Relaxed structures: amorphous Ge6Se49Te45

A learned potential made each cell by melting and quenching, and DFT then relaxed it at 0 K.

A cell of the glass, with its volume free (Ge6Se49Te45), relaxed in r2SCAN+rVV10:
100
Lattice="14.8881 0 0 0 14.8881 0 0 0 14.8881" pbc="T T T"
Se 14.884 8.285 0.404
Te 5.714 12.534 0.354
Te 3.468 2.046 0.517
Se 13.28 6.539 0.474
Te 9.203 14.838 0.537
Se 9.185 7.425 0.667
Te 0.767 11.747 0.868
Te 12.02 3.199 0.987
Te 12.9 11.307 1.074
Se 2.883 4.419 1.162
Te 14.712 3.023 1.352
Te 3.861 7.727 1.433
Te 7.182 8.832 1.389
Te 0.132 0.223 1.498
Se 9.23 12.841 1.948
Se 1.477 7.276 2.024
Se 8.87 3.627 2.095
Se 4.537 13.704 2.336
Te 5.58 1.551 2.471
Se 3.852 10.123 2.717
Se 13.014 14.413 2.902
Se 6.057 4.091 3.114
Te 13.213 6.671 3.094
Se 1.645 10.631 3.096
Te 11.105 8.398 3.555
Se 8.131 1.185 3.82
Te 3.66 4.587 3.868
Se 7.229 8.859 3.934
Te 9.657 5.026 4.016
Te 13.115 10.278 4.049
Se 8.896 10.494 4.333
Te 2.82 1.956 4.416
Se 12.027 4.109 4.36
Te 8.361 13.667 4.409
Te 5.683 12.839 4.74
Se 0.556 4.971 4.906
Se 13.539 0.621 4.991
Se 11.759 12.02 5.244
Te 1.749 13.591 5.457
Te 11.407 1.805 5.608
Se 4.449 7.262 5.75
Te 14.195 6.851 6.266
Te 1.689 9.228 6.424
Te 1.154 2.927 6.508
Te 10.405 9.966 6.72
Se 7.117 4.731 6.762
Te 3.207 11.522 6.785
Te 7.769 2.304 6.905
Te 4.523 5.113 7.049
Te 5.751 9.554 6.977
Se 9.333 7.563 7.234
Se 14.657 10.768 7.419
Te 7.099 12.161 7.353
Te 4.725 0.969 7.474
Te 12.272 5.193 7.487
Te 2.061 0.13 7.865
Te 12.845 9.157 8.128
Te 13.712 14.029 8.115
Te 11.082 14.835 8.333
Te 7.318 8.013 8.705
Te 5.873 13.998 9.144
Se 1.503 5.761 9.25
Se 10.087 12.693 9.307
Se 8.242 1.877 9.445
Se 14.178 2.633 9.445
Te 10.061 3.603 9.798
Se 12.563 6.063 9.893
Se 4.014 8.341 10.099
Ge 14.551 4.821 10.417
Se 1.119 10.812 10.388
Se 9.715 9.441 10.525
Se 6.094 4.633 10.644
Se 14.223 13.8 10.63
Te 2.822 1.958 10.797
Te 8.336 5.569 10.995
Ge 2.049 7.336 10.995
Ge 14.17 1.186 11.352
Se 0.263 8.933 11.406
Se 6.314 11.33 11.407
Se 9.459 13.351 11.457
Se 11.757 10.106 11.571
Se 4.783 0.7 11.755
Ge 4.989 9.431 11.998
Te 2.549 12.047 12.24
Ge 8.133 10.013 12.262
Se 12.037 1.142 12.396
Se 1.138 1.662 12.762
Se 14.855 5.341 12.761
Ge 10.897 11.939 12.773
Se 2.258 5.899 12.895
Te 5.621 3.076 12.97
Se 6.795 8.15 12.95
Te 11.634 3.525 13.146
Se 8.047 2.477 13.252
Se 3.256 10 13.536
Se 12.673 13 13.899
Se 9.207 10.955 14.158
Se 6.827 14.506 14.249
Te 8.536 5.044 14.561
Se 6.056 5.288 14.688

A cell of the glass, with its volume free (Ge6Se49Te45), relaxed in r2SCAN+rVV10:
100
Lattice="14.9555 0 0 0 14.9555 0 0 0 14.9555" pbc="T T T"
Se 8.574 8.847 0.083
Te 12.867 13.995 0.08
Te 4.513 6.283 0.494
Se 6.06 1.281 0.708
Se 3.675 1.35 0.709
Te 13.138 4.988 0.962
Se 11.011 6.51 0.996
Te 0.656 6.387 1.143
Se 10.409 13.589 1.111
Se 0.259 2.431 1.22
Te 10.971 2.596 1.153
Se 6.817 3.456 1.19
Te 6.716 12.256 1.207
Se 13.451 8.795 1.334
Se 11.866 10.592 1.278
Te 4.516 8.707 1.774
Te 0.783 9.776 2.099
Se 3.599 12.551 2.107
Ge 13.227 1.836 2.417
Te 8.24 9.202 2.534
Te 1.44 13.626 2.767
Ge 10.153 5.79 3.088
Se 7.934 6.634 3.295
Se 10.062 3.448 3.495
Te 10.692 10.369 3.514
Te 6.93 3.541 3.749
Se 13.019 14.809 3.732
Te 1.017 5.962 3.88
Te 14.639 11.547 3.87
Se 13.632 3.34 4.228
Te 2.769 8.072 4.25
Te 6.624 13.874 4.295
Te 4.286 4.15 4.39
Se 9.087 14.451 4.352
Se 11.755 6.575 4.663
Se 2.435 13.955 5.293
Se 5.517 0.865 5.598
Ge 13.167 1.417 5.559
Te 4.816 6.531 5.596
Se 4.834 10.62 5.585
Te 13.74 8.944 5.717
Se 7.054 9.866 5.838
Te 10.442 12.803 5.76
Se 8.341 5.374 6.62
Te 0.93 10.444 6.621
Ge 10.479 6.407 6.65
Se 0.578 13.8 6.684
Se 11.156 1.742 6.756
Se 14.907 1.08 7.145
Se 1.665 4.134 7.204
Se 9.689 8.632 7.16
Se 4.21 14.927 7.339
Se 7.612 11.527 7.441
Se 14.061 4.404 7.523
Se 4.105 9.868 7.713
Se 2.015 6.314 7.906
Te 11.738 10.029 7.882
Te 10.854 14.457 8.044
Se 5.163 3.643 8.244
Te 14.437 6.848 8.197
Se 11.684 5.308 8.342
Se 1.014 9.316 8.985
Ge 5.995 10.693 9.037
Te 8.541 2.97 9.145
Te 6.284 14.663 9.174
Te 5.41 5.843 9.295
Te 8.529 5.68 9.393
Se 14.25 11.046 9.708
Te 2.913 2.516 9.818
Te 10.02 11.614 9.781
Se 6.92 8.986 10.327
Se 5.245 12.6 10.327
Se 0.36 1.415 10.697
Se 11.855 8.035 10.656
Te 12.208 12.767 11.025
Te 8.724 14.628 10.976
Se 2.572 4.596 11.17
Ge 13.45 9.601 11.439
Se 0.739 14.219 11.409
Se 3.414 10.518 11.642
Te 4.365 1.179 11.804
Te 8.508 2.443 11.88
Se 5.671 5.315 11.891
Te 4.622 8.246 11.932
Se 14.817 6.223 11.969
Se 11.222 4.368 12.117
Te 8.243 5.479 12.36
Se 0.337 8.468 12.479
Te 12.338 6.462 12.76
Se 12.668 11.189 13.019
Te 7.432 13.465 13.279
Te 0.006 2.361 13.51
Te 12.199 1.333 13.558
Se 2.855 6.937 13.647
Te 3.188 2.983 13.688
Te 3.674 11.893 13.908
Se 1.094 11.829 13.963
Te 0.87 14.425 14.062
Te 6.135 10.071 14.556
Te 8.92 0.257 14.852

A cell of the glass, with its volume free (Ge6Se49Te45), relaxed in r2SCAN+rVV10:
100
Lattice="14.9184 0 0 0 14.9184 0 0 0 14.9184" pbc="T T T"
Se 5.585 0.03 0.036
Te 14.86 4.939 0.573
Te 1.599 0.541 1.033
Se 11.154 2.637 0.96
Te 8.214 2.873 1.4
Te 8.528 8.766 1.358
Se 2.37 5.125 1.59
Te 11.147 11.512 1.676
Te 8.812 5.958 1.77
Te 5.293 3.23 2.027
Se 3.245 12.396 2.037
Te 12.802 0.121 2.137
Se 0.286 8.426 2.244
Se 13.317 12.55 2.552
Te 5.427 11.351 2.726
Se 4.55 8.942 2.936
Se 8.927 14.47 2.929
Ge 1.31 6.5 3.224
Se 12.027 7.624 3.294
Se 6.624 14.415 3.335
Se 9.514 12.158 3.5
Se 14.77 4.784 4.037
Te 3.049 0.181 4.091
Se 11.764 0.583 4.412
Se 6.257 5.881 4.42
Te 14.314 9.482 4.39
Ge 6.001 3.535 4.466
Se 10.06 7.303 4.688
Se 11.16 4.31 4.763
Ge 12.836 5.921 4.755
Ge 3.253 9.186 4.908
Se 8.176 2.665 5.038
Se 1.55 10.827 4.998
Se 9.792 9.648 5.085
Se 2.636 6.889 5.169
Te 2.22 2.473 5.429
Se 13.712 1.34 5.539
Te 7.333 9.386 5.875
Te 6.711 14.33 5.981
Te 4.096 13.519 6.095
Te 14.839 13.994 6.314
Se 13.073 12.289 6.516
Te 7.476 6.282 6.647
Te 4.67 2.873 6.662
Se 4.565 9.881 6.779
Te 12.343 3.339 7.099
Se 7.791 3.591 7.171
Te 12.784 6.709 7.357
Se 12.142 9.274 7.604
Te 0.76 7.417 7.715
Se 10.09 0.942 8.197
Te 4.321 5.606 8.363
Te 8.427 8.908 8.583
Te 2.815 9.302 8.69
Te 14.039 10.557 8.731
Se 6.363 0.343 8.84
Se 8.893 12.282 8.773
Te 10.141 5.25 9.006
Te 1.836 4.558 9.08
Se 13.602 2.266 9.314
Ge 8.567 14.525 9.436
Te 6.893 10.97 9.756
Ge 11.721 1.016 9.953
Se 4.312 7.706 9.957
Se 0.066 8.337 10.041
Se 2.606 2.231 10.118
Se 8.093 4.252 10.325
Se 12.181 13.606 10.335
Se 10.408 9.003 10.652
Te 2.968 13.162 10.71
Te 11.48 6.533 11.041
Te 5.7 13.78 11.01
Te 4.71 2.798 11.366
Se 7.089 6.035 11.392
Se 3.163 10.856 11.739
Se 8.704 14.781 11.806
Se 10.78 2.038 11.902
Te 12.742 3.748 12.091
Te 0.122 10.746 12.261
Se 0.096 14.75 12.383
Te 9.54 12.25 12.505
Te 12.681 13.825 12.81
Se 6.435 9.582 12.903
Se 4.241 6.337 12.973
Se 0.403 6.027 13.12
Te 9.582 9.124 13.18
Se 12.646 10.908 13.311
Te 3.856 3.853 13.744
Te 8.539 5.836 13.744
Te 2.151 7.71 13.686
Se 7.85 3.277 13.89
Se 11.997 8.52 13.894
Te 5.94 12.451 13.934
Te 0.097 1.844 14.006
Se 3.525 0.695 14.14
Te 11.684 4.71 14.627
Te 3.233 11.162 14.571
Se 0.669 11.438 14.659
Se 8.452 12.586 14.734
Te 6.288 7.865 14.751

A cell of the glass, with its volume free (Ge6Se49Te45), relaxed in r2SCAN+rVV10:
100
Lattice="14.944 0 0 0 14.944 0 0 0 14.944" pbc="T T T"
Se 8.4 13.219 0.1
Te 10.397 4.357 0.314
Se 14.526 4.118 0.63
Se 12.656 5.551 0.595
Se 0.175 14.846 0.574
Se 5.725 6.145 0.701
Se 0.531 8.262 0.804
Se 10.649 8.586 0.892
Te 12.79 0.846 0.967
Se 7.097 1.928 1.013
Se 2.14 6.588 1.069
Ge 4.191 7.823 1.363
Se 7.007 9.794 1.443
Te 9.072 0.339 1.549
Se 2.541 2.828 1.655
Ge 7.604 12.035 2.02
Ge 3.894 13.191 1.992
Te 13.094 10.562 2.127
Se 3.024 10.997 2.127
Se 11.806 13.757 2.115
Ge 1.375 0.927 2.373
Ge 9.069 9.285 2.571
Se 13.972 8.285 2.722
Te 0.552 4.114 3.094
Se 6.002 13.412 3.116
Te 0.163 12.099 3.284
Se 9.452 11.51 3.429
Te 6.367 2.277 3.459
Se 4.863 8.217 3.624
Se 10.593 2.228 3.704
Te 7.206 4.829 3.723
Se 2.742 14.413 3.691
Te 10.077 4.728 3.775
Se 14.711 1.769 3.934
Se 13.21 5.153 4.215
Se 9.314 7.71 4.238
Te 13.199 13.779 4.436
Te 3.8 6.105 4.533
Se 1.492 7.32 4.742
Se 6.407 10.629 5.424
Te 3.675 10.978 5.973
Se 10.398 1.813 6.102
Te 14.194 4.458 6.448
Te 9.875 14.35 6.413
Se 3.085 3.642 6.453
Te 7.391 8.174 6.51
Se 0.68 10.682 6.501
Se 2.589 1.293 6.583
Se 7.253 14.201 6.643
Se 5.402 3.507 6.768
Te 0.506 6.919 7.015
Te 14.812 13.228 7.058
Se 3.868 12.945 7.336
Se 8.567 5.779 7.381
Te 7.501 11.768 7.426
Se 13.859 1.014 7.476
Se 12.623 11.98 7.527
Te 10.93 6.756 7.623
Te 3.743 8.559 7.791
Se 1.133 1.158 8.366
Se 10.246 9.058 8.478
Se 6.064 8.752 8.744
Te 0.978 9.981 8.98
Te 5.034 3.047 9.364
Se 11.091 3.157 9.416
Te 7.774 2.706 9.65
Te 6.664 14.749 9.584
Te 13.365 11.138 9.864
Te 0.899 4.5 9.976
Te 7.716 5.561 10.133
Te 13.416 14.8 10.142
Te 13.811 6.366 10.253
Te 8.869 13.196 10.371
Te 2.98 6.613 10.48
Se 11.301 9.144 10.604
Te 10.702 5.136 10.822
Te 13.843 2.47 11.105
Te 3.759 12.005 11.293
Se 2.708 1.405 11.466
Te 7.346 11.219 11.564
Se 9.468 8.003 12.044
Se 1.505 12.903 11.98
Te 1.576 8.72 12.164
Te 6.575 0.436 12.414
Te 4.71 2.766 12.48
Se 5.336 8.57 12.5
Se 7.174 4.912 12.727
Se 3.316 5.29 12.711
Se 13.493 14.275 12.749
Se 0.78 1.773 12.771
Se 10.599 3.478 12.856
Te 14.377 7.097 12.891
Te 12.895 10.272 13.121
Te 11.567 12.735 13.221
Ge 5.451 6.411 13.314
Te 5.496 12.84 13.43
Te 0.552 11.231 13.734
Te 9.561 9.801 13.808
Te 3.982 9.961 14.743
Se 3.571 14.239 14.867

A cell of the glass, with its volume free (Ge6Se49Te45), relaxed in r2SCAN+rVV10:
100
Lattice="14.8831 0 0 0 14.8831 0 0 0 14.8831" pbc="T T T"
Se 13.972 2.925 0.091
Te 9.408 1.708 0.858
Te 5.667 8.197 1
Se 2.651 10.221 1.119
Te 1.218 8.085 1.27
Se 12.156 6.273 1.387
Se 13.197 10.836 1.727
Te 3.799 0.035 1.926
Se 1.396 1.201 1.945
Se 6.627 13.788 1.947
Te 14.794 12.629 2.101
Te 9.741 9.072 2.43
Se 8.301 11.3 2.468
Te 13.085 0.035 2.556
Se 4.435 9.902 2.599
Te 5.667 4.717 2.775
Se 1.873 4.995 2.791
Se 7.018 6.892 2.775
Te 10.841 13.313 2.773
Te 7.516 1.047 2.941
Te 9.789 4.12 3.104
Te 14.563 8.844 3.433
Se 3.098 13.027 3.525
Te 1.129 2.777 3.931
Se 3.685 5.63 4.134
Te 11.552 2.491 4.464
Te 8.136 11.807 5.025
Se 3.792 1.56 5.089
Se 0.533 6.981 5.189
Te 0.178 12.413 5.328
Se 5.847 0.243 5.439
Te 9.01 5.634 5.392
Se 11.218 6.9 5.372
Te 10.133 9.291 5.361
Ge 4.58 13.094 5.403
Te 14.469 0.272 5.56
Se 5.748 11.019 5.596
Te 9.564 1.037 5.749
Se 12.844 11.154 5.666
Te 11.178 13.275 5.661
Se 6.562 3.486 6.323
Ge 4.302 2.944 6.999
Se 0.593 8.368 7.05
Te 7.769 8.084 7.232
Se 2.809 4.814 7.295
Se 3.157 13.324 7.327
Se 0.889 1.125 7.689
Se 2.931 8.281 7.692
Se 8.036 14.285 8.108
Se 5.868 6.564 8.18
Te 9.283 12.036 8.244
Se 12.222 2.798 8.281
Se 12.358 8.374 8.275
Se 9.835 0.982 8.442
Ge 7.059 4.471 8.414
Se 9.326 4.984 8.9
Te 14.004 6.499 8.93
Te 4.402 11.829 8.949
Ge 13.836 1.167 9.031
Se 4.615 1.66 8.963
Se 12.806 13.905 9.224
Se 1.868 4.481 9.44
Se 8.938 8.861 9.418
Se 2.693 9.931 9.358
Te 0.119 12.617 9.701
Te 12.758 10.151 10.131
Se 7.834 10.852 10.088
Se 6.169 3.098 10.165
Ge 12.365 3.439 10.591
Te 5.184 8.385 10.748
Te 6.288 13.848 10.773
Se 1.562 14.491 10.813
Se 12.54 5.724 10.976
Ge 3.592 5.449 11.095
Se 14.203 2.069 11.2
Te 0.109 8.517 11.209
Te 8.853 4.643 11.447
Te 8.654 0.284 11.624
Se 10.551 2.683 11.948
Se 7.205 7.25 11.919
Se 2.12 6.988 12.462
Te 2.47 3.186 12.637
Te 0.797 10.8 12.827
Se 4.922 13.622 12.929
Se 13.19 11.48 13.031
Te 4.122 9.534 13.094
Te 10.498 8.258 13.166
Te 1.354 14.099 13.365
Te 6.094 1.898 13.673
Te 0.605 4.874 13.73
Se 6.077 6.048 13.671
Te 13.54 13.984 13.771
Te 5.887 11.496 13.983
Te 8.588 14.154 14.316
Te 7.709 4.106 14.489
Te 11.889 4.301 14.637
Te 12.844 8.126 14.62
Se 8.795 9.287 14.715
Se 10.649 12.79 14.732
Se 3.973 2.732 14.754

A cell of the glass, with its volume free (Ge6Se49Te45), relaxed in r2SCAN+rVV10:
100
Lattice="14.8333 0 0 0 14.8333 0 0 0 14.8333" pbc="T T T"
Se 2.351 0.402 0.056
Se 12.508 13.603 0.539
Se 9.784 1.764 0.616
Se 14.003 7.046 0.558
Se 6.624 6.952 0.901
Se 14.442 2.205 1.018
Se 1.148 5.816 0.964
Te 4.502 11.618 0.993
Te 3.991 3.828 1.148
Se 9.234 11.721 1.478
Te 12.364 4.054 1.673
Te 6.619 4.506 1.754
Ge 13.447 0.355 2.032
Te 1.86 8.182 2.112
Ge 11.417 12.344 2.249
Te 6.208 14.265 2.582
Te 9.924 5.36 2.832
Te 2.069 12.898 2.905
Se 4.121 7.351 3
Te 11.04 7.927 3.127
Se 12.799 10.664 3.105
Te 7.467 1.668 3.633
Se 11.836 1.04 3.699
Te 5.155 9.689 3.835
Se 1.644 10.545 3.799
Se 14.748 14.14 3.752
Se 10.526 13.889 3.899
Te 2.072 1.65 3.973
Se 13.771 3.728 4.233
Se 14.707 7.49 4.37
Se 7.363 8.621 4.361
Se 3.897 3.448 4.618
Te 6.015 12.764 4.89
Te 1.245 5.527 5.231
Se 5.765 2.265 5.448
Se 8.338 11.835 5.54
Te 12.305 7.488 5.677
Te 9.343 4.645 5.897
Te 11.862 11.158 5.899
Te 2.846 14.749 5.973
Te 12.422 4.638 6.132
Se 6.74 5.179 6.167
Te 3.442 7.138 6.15
Te 2.819 10.997 6.433
Te 6.853 7.653 6.813
Se 9.125 0.837 6.919
Te 0.6 12.537 6.965
Se 9.382 8.236 7.218
Se 13.898 10.392 7.261
Se 0.261 2.582 7.51
Te 8.569 13.285 7.709
Se 12.013 0.782 7.813
Te 2.699 1.885 7.993
Se 6.204 10.777 8.298
Te 10.782 11.877 8.527
Se 9.627 4.482 8.581
Ge 10.138 6.752 8.946
Te 3.243 7.222 8.895
Te 3.959 11.86 8.932
Te 5.257 14.815 8.965
Te 14.225 0.732 9.073
Te 6.591 2.575 9.073
Se 12.462 7.168 9.208
Se 1.116 8.679 9.175
Te 9.991 0.896 9.659
Te 4.538 4.203 10.026
Se 0.521 5.115 10.074
Te 12.836 4.694 10.221
Te 6.816 7.281 10.38
Te 6.857 10.082 10.697
Te 3.019 0.078 10.803
Te 13.463 10.713 10.78
Se 9.278 7.283 11.074
Se 13.458 13.212 11.099
Se 13.642 2.046 11.327
Te 1.757 10.051 11.293
Te 7.637 1.406 11.713
Se 1.682 4.825 12.05
Se 8.277 12.688 11.953
Se 3.731 8.462 12.081
Se 4.609 13.36 12.235
Te 11.383 0.686 12.338
Se 8.582 3.685 12.366
Se 5.335 4.636 12.376
Se 10.209 11.416 12.443
Te 0.514 14.431 12.889
Te 14.83 8.221 13.118
Se 13.08 10.21 13.289
Se 2.502 6.816 13.354
Te 4.032 2.594 13.512
Ge 10.509 2.928 13.523
Se 1.166 12.079 13.749
Se 9.014 0.099 13.844
Se 11.969 4.672 13.934
Se 7.128 9.753 13.882
Se 8.211 6.822 13.996
Se 6.573 12.053 14.09
Ge 3.275 13.152 14.183
Ge 9.42 10.285 14.409
Te 10.447 7.896 14.697
